Relaxed structures: amorphous Si15Ga12Te73

A learned potential made each cell by melting and quenching, and set its density. DFT then relaxed only the atoms.

A cell of the glass (Ga10Si12Te59), relaxed in r2SCAN-D3:
81
Lattice="14.2742 0 0 0 14.2742 0 0 0 14.2742" pbc="T T T"
Te 3.656 8.39 0.063
Te 8.15 3.783 0.249
Te 3.94 4.396 0.316
Si 12.567 0.037 0.632
Te 12.558 11.835 0.682
Te 0.637 0.975 0.819
Ga 8.363 1.134 0.757
Te 0.235 6.115 1.007
Si 2.786 6.379 1.304
Te 9.77 11.836 1.314
Te 10.29 5.014 1.481
Te 6.62 11.693 1.594
Te 6.546 8.322 1.742
Te 10.867 1.368 2.012
Te 6.394 0.246 2.21
Te 6.587 4.421 2.87
Te 3.728 11.14 2.932
Te 0.686 9.26 2.99
Te 12.236 8.439 3.357
Te 3.061 2.061 3.677
Te 13.328 3.768 3.722
Ga 8.904 5.456 3.652
Ga 4.939 8.915 3.75
Te 8.551 8.095 3.812
Te 3.031 6.897 3.891
Te 9.437 11.605 4.074
Te 10.589 0.753 4.738
Si 11.508 10.37 4.821
Ga 1 2.704 5.069
Te 13.192 12.186 5.07
Te 6.971 1.656 5.304
Te 5.268 5.377 5.254
Si 0.716 10.462 5.253
Si 11.619 3.019 5.383
Te 2.829 11.815 5.489
Ga 4.543 2.801 5.624
Te 6.366 13.16 5.815
Te 10.148 4.989 5.921
Te 6.417 9.092 5.946
Te 0.329 0.842 6.747
Te 1.56 4.794 6.79
Te 0.39 8.711 7.034
Te 10.617 9.692 7.13
Si 12.745 2.373 7.335
Te 7.971 2.49 7.776
Te 4.265 9.229 8.021
Te 3.63 2.742 8.102
Te 7.093 6.155 8.233
Te 7.456 12.732 8.249
Te 13.624 4.567 8.333
Si 12.819 9.746 8.415
Te 10.987 13.123 8.362
Si 5.903 2.182 9.128
Te 11.339 1.436 9.223
Te 3.282 13.292 9.159
Te 13.394 11.972 9.427
Ga 5.099 7.26 9.551
Ga 5.757 14.11 9.692
Te 12.901 7.875 10.142
Ga 3.884 10.914 10.074
Te 8.95 9.421 10.255
Te 2.989 6.05 10.45
Si 7.597 5.386 10.553
Te 0.825 1.696 10.826
Te 10.075 5.224 10.964
Si 10.593 7.722 11.13
Te 1.607 10.038 11.085
Te 6.452 3.259 11.331
Ga 2.436 14.061 11.591
Te 6.536 7.24 11.981
Te 5.645 11.069 12.035
Si 5.974 13.593 12.04
Ga 4.189 6.225 12.726
Te 8.377 13.948 12.795
Te 0.234 4.791 12.872
Te 11.712 1.464 12.977
Te 8.894 10.273 12.993
Te 1.485 12.017 12.959
Si 14.134 2.279 13.053
Te 4.27 0.671 13.262
Te 10.811 8.383 13.572

A cell of the glass (Ga10Si12Te59), relaxed in r2SCAN-D3:
81
Lattice="14.2742 0 0 0 14.2742 0 0 0 14.2742" pbc="T T T"
Si 3.032 1.814 0.024
Te 6.055 9.482 0.217
Te 11.504 11.447 0.252
Si 8.815 14.138 0.722
Te 13.735 4.364 1.42
Te 12.402 8.147 1.418
Te 3.963 12.425 1.409
Ga 9.783 7.843 1.824
Te 7.479 1.703 1.867
Te 14.065 13.778 1.974
Te 2.165 8.572 2.446
Te 10.046 12.645 2.384
Te 2.72 1.881 2.594
Te 5.463 5.892 2.57
Si 2.185 13.622 2.701
Te 9.439 5.338 2.84
Si 13.139 6.241 2.945
Te 11.455 1.774 3.735
Te 8.7 9.209 3.691
Si 3.747 7.222 3.866
Ga 7.518 6.909 3.992
Si 0.621 7.327 4.036
Ga 8.889 1.559 4.127
Ga 13.731 12.727 4.405
Te 7.753 13.471 4.415
Te 12.336 10.521 4.591
Te 5.222 1.931 4.726
Te 11.42 5.83 4.754
Te 5.648 10.666 4.998
Te 2.011 12.663 5.029
Te 2.196 5.672 5.085
Si 4.816 8.361 5.607
Te 12.48 0.35 5.858
Te 14.027 8.806 5.884
Te 7.809 3.153 5.969
Te 0.975 1.63 6.093
Te 6.483 6.677 6.381
Te 9.375 12.472 6.417
Te 3.659 2.672 6.857
Te 13.831 3.868 7.149
Si 5.066 10.878 7.44
Te 3.356 9.002 7.58
Te 4.31 13.394 7.636
Te 9.93 2.841 7.837
Te 0.433 12.108 8.459
Si 8.055 12.471 8.538
Te 1.569 4.741 8.822
Te 12.114 6.382 8.768
Te 6.498 0.087 9.061
Te 6.898 10.306 9.082
Si 10.155 4.909 9.325
Te 8.487 6.766 9.681
Te 5.872 3.564 9.827
Ga 2.528 13.044 9.751
Te 0.235 9.738 9.875
Te 10.197 12.747 9.858
Ga 13.862 5.294 10.472
Te 2.036 1.217 10.607
Te 10.079 10.164 10.743
Si 6.549 5.722 10.878
Te 4.678 7.375 11.051
Te 12.919 2.98 11.362
Si 10.687 4.045 11.419
Te 3.905 11.591 11.365
Te 8.805 2.395 12.047
Te 13.381 11.185 11.978
Te 0.502 7.056 12.17
Ga 4.923 3.249 12.253
Te 1.191 0.333 13.108
Te 10.633 5.9 13.081
Ga 9.407 10.823 13.166
Te 2.7 4.108 13.345
Te 6.91 4.921 13.33
Te 5.172 0.931 13.359
Ga 2.586 12.265 13.443
Te 7.484 12.567 13.492
Te 10.62 1.122 13.732
Te 8.487 8.308 13.765
Ga 13.084 6.187 13.905
Te 4.785 7.038 13.927
Te 0.705 10.594 14.106

A cell of the glass (Ga10Si12Te59), relaxed in r2SCAN-D3:
81
Lattice="14.2742 0 0 0 14.2742 0 0 0 14.2742" pbc="T T T"
Te 4.777 9.135 0.257
Te 5.276 2.324 0.421
Si 7.765 2.704 0.425
Ga 1.755 12.902 0.431
Te 0.693 10.448 0.455
Te 12.225 4.076 0.581
Te 1.921 4.218 1.265
Te 14.203 0.456 1.391
Te 9.29 0.843 1.382
Te 11.952 11.25 1.393
Si 4.377 4.445 1.544
Te 11.357 7.205 1.545
Ga 8.972 8.485 1.542
Te 8.48 4.777 1.702
Si 2.869 9.976 1.683
Te 9.2 11.178 1.667
Te 3.883 12.253 1.882
Te 6.544 0.474 3.417
Te 7.352 7.583 3.375
Te 3.155 8.554 3.72
Ga 12.53 10.282 3.747
Te 5.167 4.568 3.931
Te 13.687 7.904 3.926
Te 2.627 1.046 4.065
Si 4.902 2.113 4.45
Te 9.367 12.408 4.499
Te 0.501 4.537 4.631
Te 0.359 11.655 4.559
Si 1.173 9.343 5.11
Te 6.967 9.661 5.269
Te 13.231 0.756 5.354
Te 11.256 6.829 5.375
Te 10.47 10.038 5.408
Si 0.989 2.282 5.563
Te 11.149 2.552 5.605
Ga 12.608 4.675 6.016
Ga 6.442 14.085 5.965
Te 4.72 12.053 6.152
Te 8.89 5.316 6.493
Te 5.213 8.007 6.573
Te 5.65 2.127 6.83
Te 8.466 13.005 7.247
Te 1.667 8.936 7.525
Te 12.392 11.973 7.666
Ga 7.054 6.829 7.936
Te 1.656 13.312 7.913
Te 1.607 2.392 8.05
Te 1.864 5.245 8.03
Ga 0.42 11.01 8.503
Si 4.059 12.782 8.482
Te 13.044 4.977 8.771
Te 9.91 4.577 8.98
Te 8.338 8.651 9.176
Te 6.095 4.788 9.257
Te 12.559 7.659 9.411
Te 8.416 0.753 9.528
Te 11.208 1.026 9.643
Te 5.059 0.547 9.7
Si 3.693 5.26 9.889
Si 11.719 12.831 9.919
Ga 10.084 7.018 10.141
Te 4.546 11.087 10.264
Te 3.722 7.59 10.781
Te 9.962 11.354 10.954
Te 0.247 10.528 11.06
Te 13.725 13.107 11.417
Te 3.181 3.492 11.544
Si 4.714 13.186 11.642
Ga 8.556 13.422 11.671
Te 1.345 7.254 12.099
Te 8.612 3.294 12.407
Si 10.083 6.887 12.568
Te 2.595 14.154 12.587
Ga 2.597 5.339 13.299
Te 12.269 7.931 13.281
Te 8.247 8.458 13.295
Te 6.574 13.114 13.325
Te 10.555 14.206 13.421
Te 13.094 1.743 13.51
Si 9.948 4.896 13.893
Te 5.045 6.282 14.086

A cell of the glass (Ga10Si12Te59), relaxed in r2SCAN-D3:
81
Lattice="14.2742 0 0 0 14.2742 0 0 0 14.2742" pbc="T T T"
Ga 0.973 2.461 0.451
Te 11.494 1.212 0.912
Si 1.053 5.884 0.883
Si 5.127 12.786 1.034
Te 2.889 4.158 1.076
Te 4.615 8.785 1.096
Te 5.373 0.997 1.235
Te 10.753 5.66 1.552
Si 6.974 9.407 1.642
Te 12.179 9.714 1.617
Te 6.895 4.899 1.714
Te 7.201 11.831 2.241
Te 13.964 1.133 2.429
Te 3.141 12.095 2.44
Te 9.638 1.297 2.943
Ga 12.225 7.396 2.895
Si 8.769 6.018 2.969
Te 0.527 6.776 3.142
Te 8.184 8.42 3.627
Te 2.794 2.371 4.12
Te 4.708 6.131 4.18
Te 13.447 3.173 4.34
Te 4.546 12.927 4.62
Ga 10.958 2.607 4.76
Te 11.072 11 4.894
Te 7.164 2.527 5.104
Ga 4.757 3.707 5.248
Te 9.345 4.943 5.241
Te 11.059 7.353 5.308
Te 2.517 0.233 5.839
Te 3.805 9.783 5.777
Te 13.418 11.48 6.128
Te 8.884 11.476 6.552
Te 4.314 7.155 6.744
Te 14.157 8.84 6.883
Te 10.724 1.216 6.953
Te 1.187 5.526 7.029
Te 12.745 4.837 7.221
Ga 6.791 2.678 7.698
Te 8.4 7.452 7.823
Te 4.466 3.83 7.864
Te 2.981 11.401 7.889
Te 5.954 0.098 8.144
Te 0.883 1.606 8.166
Ga 12.678 2.4 8.181
Si 8.895 9.86 8.479
Si 1.352 9.672 8.767
Te 8.854 3.357 9.127
Te 14.256 13.478 9.187
Si 1.424 6.022 9.511
Te 6.718 10.65 9.493
Te 2.991 7.975 9.686
Te 10.984 9.782 9.84
Te 6.552 6.861 9.864
Si 7.215 13.07 10.029
Te 4.002 0.57 10.125
Te 9.552 13.899 10.106
Te 13.312 6.625 10.376
Si 7.722 4.808 10.792
Te 12.247 2.412 10.92
Te 2.191 4.172 10.988
Te 0.394 10.604 10.957
Ga 10.557 11.845 11.372
Ga 13.757 0.248 11.547
Ga 13.971 4.261 11.613
Si 5.694 13.76 11.687
Si 14.09 8.393 12.169
Te 5.912 3.795 12.412
Te 9.427 5.649 12.492
Te 5.592 8.071 12.776
Te 1.679 0.78 12.874
Te 12.515 12.673 12.919
Te 4.631 11.895 13
Te 8.559 11.686 13.105
Ga 6.526 1.143 13.183
Te 9.064 1.799 13.258
Te 11.895 8.542 13.439
Te 1.831 7.691 13.482
Te 8.182 8.998 13.506
Si 8.057 4.049 13.872
Te 13.437 4.414 14.177

A cell of the glass (Ga10Si12Te60), relaxed in r2SCAN-D3:
82
Lattice="14.3386 0 0 0 14.3386 0 0 0 14.3386" pbc="T T T"
Te 12.256 1.484 0.045
Te 2.244 1.504 0.053
Si 9.636 9.047 0.432
Te 6.099 3.861 0.679
Te 0.426 12.065 0.713
Si 0.12 1.535 1.342
Si 8.913 11.112 1.279
Te 2.869 10.95 1.594
Te 9.186 7.012 1.847
Ga 6.028 12.885 1.924
Te 6.671 10.341 1.987
Te 1.898 5.228 2.406
Te 11.126 1.975 2.504
Te 5.224 2.393 2.845
Te 14.247 13.776 2.816
Si 0.265 3.371 2.858
Te 13.684 7.841 2.858
Te 10.028 12.711 2.867
Te 7.802 0.118 3.026
Te 3.691 13.146 3.015
Te 12.325 4.396 3.142
Te 12.29 10.175 3.27
Te 5.434 6.431 3.597
Si 6.177 4.149 4.431
Te 1.708 8.289 4.418
Te 8.683 3.966 4.612
Te 8.85 8.023 4.75
Te 1.338 2.174 4.822
Ga 10.895 9.478 5.389
Te 1.248 10.684 5.54
Te 6.648 11.501 5.66
Te 4.772 7.568 6.008
Te 1.825 4.521 6.263
Ga 6.967 8.969 6.28
Te 10.013 11.825 6.457
Te 5.491 3.557 6.773
Te 8.612 0.707 6.873
Si 7.983 3.098 6.882
Te 12.289 8.227 7.133
Te 12.599 12.637 7.22
Te 4.228 14.206 7.4
Ga 13.795 10.267 7.496
Si 5.461 11.998 7.803
Te 1.592 13.422 7.901
Te 9.32 4.641 8.376
Te 13.396 2.501 8.514
Si 1.159 3.939 8.62
Te 8.072 8.445 8.598
Te 4.108 10.062 8.59
Ga 9.144 10.773 8.736
Ga 8.048 0.332 9.369
Te 1.211 6.386 9.384
Si 0.661 0.903 9.627
Te 5.295 5.955 9.742
Ga 2.263 11.508 9.788
Te 7.103 12.251 9.774
Te 0.23 9.996 10.017
Te 2.564 2.439 10.104
Te 6.183 1.973 10.158
Te 11.402 6.973 10.442
Te 11.107 11.196 10.409
Te 10.291 0.524 10.725
Te 10.095 3.309 10.792
Si 3.199 6.424 11.019
Te 13.796 14.097 11.509
Si 10.587 9.039 11.591
Si 7.66 3.224 11.705
Te 3.444 12.811 11.699
Te 7.104 5.676 11.958
Te 3.473 8.725 12.048
Te 8.264 8.991 12.612
Te 3.264 4.81 12.909
Ga 11.786 6.303 12.949
Ga 1.497 13.736 13.085
Te 13.76 4.689 13.177
Te 8.885 12.724 13.618
Te 6.218 13.248 13.613
Te 11.995 8.958 13.769
Te 1.421 8.577 13.898
Te 7.874 1.99 13.957
Te 9.684 5.187 14.038
Ga 1.376 5.958 14.282

A cell of the glass (Ga8Si12Te56), relaxed in r2SCAN-D3:
76
Lattice="13.9908 0 0 0 13.9908 0 0 0 13.9908" pbc="T T T"
Te 9.063 4.772 0.164
Te 13.042 5.756 0.297
Te 0.296 9.918 0.441
Te 10.249 8.905 0.885
Te 10.741 0.901 1.135
Te 2.174 1.864 1.093
Si 10.741 6.42 1.103
Te 12.837 13.005 1.142
Te 8.739 13.005 1.234
Te 3.578 13.501 1.466
Si 3.943 7.281 1.588
Te 4.65 9.714 1.928
Te 5.734 5.568 2.178
Te 6.268 1.722 3.435
Si 10.61 8.664 3.372
Te 2.367 6.735 3.514
Te 0.312 2.229 3.583
Te 10.679 6.159 3.6
Ga 13.702 13.687 3.622
Te 7.494 13.237 3.664
Te 12.855 9.632 4.128
Si 4.581 5.856 4.412
Te 1.333 11.986 4.771
Te 11.236 13.457 4.754
Te 9.04 10.013 4.862
Te 3.625 13.521 4.974
Te 6.302 7.44 5.38
Si 11.261 11.011 5.504
Te 12.43 2.994 5.665
Te 4.059 3.851 5.806
Ga 6.38 2.559 5.936
Te 8.706 3.719 5.901
Te 0.615 4.829 6.523
Te 4.652 10.335 6.673
Ga 12.122 0.708 6.908
Te 2.426 7.135 6.922
Te 10.685 6.924 7.409
Te 0.371 8.799 7.429
Si 3.847 13.916 7.473
Si 5.748 8.342 7.702
Te 6.181 0.773 7.831
Si 9.638 4.717 7.995
Ga 13.171 6.46 8.034
Te 11.494 10.942 8.042
Te 9.04 12.178 8.066
Te 1.988 1.504 8.17
Te 13.919 13.304 8.272
Te 10.194 0.823 8.774
Te 3.624 11.795 8.826
Te 7.855 8.815 8.906
Te 11.663 3.485 8.982
Te 3.563 3.823 9.299
Te 4.441 6.957 9.389
Te 7.995 4.486 9.969
Te 0.154 5.623 10.377
Ga 7.009 6.899 10.435
Ga 12.304 13.912 10.389
Te 1.321 9.387 10.694
Te 11.068 8.15 11.493
Te 11.403 11.879 11.692
Te 5.811 13.719 11.743
Te 13.227 2.01 11.76
Te 10.508 3.882 11.78
Te 1.741 13.117 11.814
Te 3.088 3.137 11.91
Si 12.247 6.002 11.922
Ga 13.097 9.886 12.049
Te 6.361 10.143 12.19
Te 5.569 3.875 12.813
Te 6.957 7.523 12.925
Si 2.268 9.24 13.011
Si 3.853 12.723 13.108
Te 2.905 6.812 13.332
Si 4.248 10.419 13.52
Ga 0.443 0.526 13.602
Te 6.767 1.44 13.627
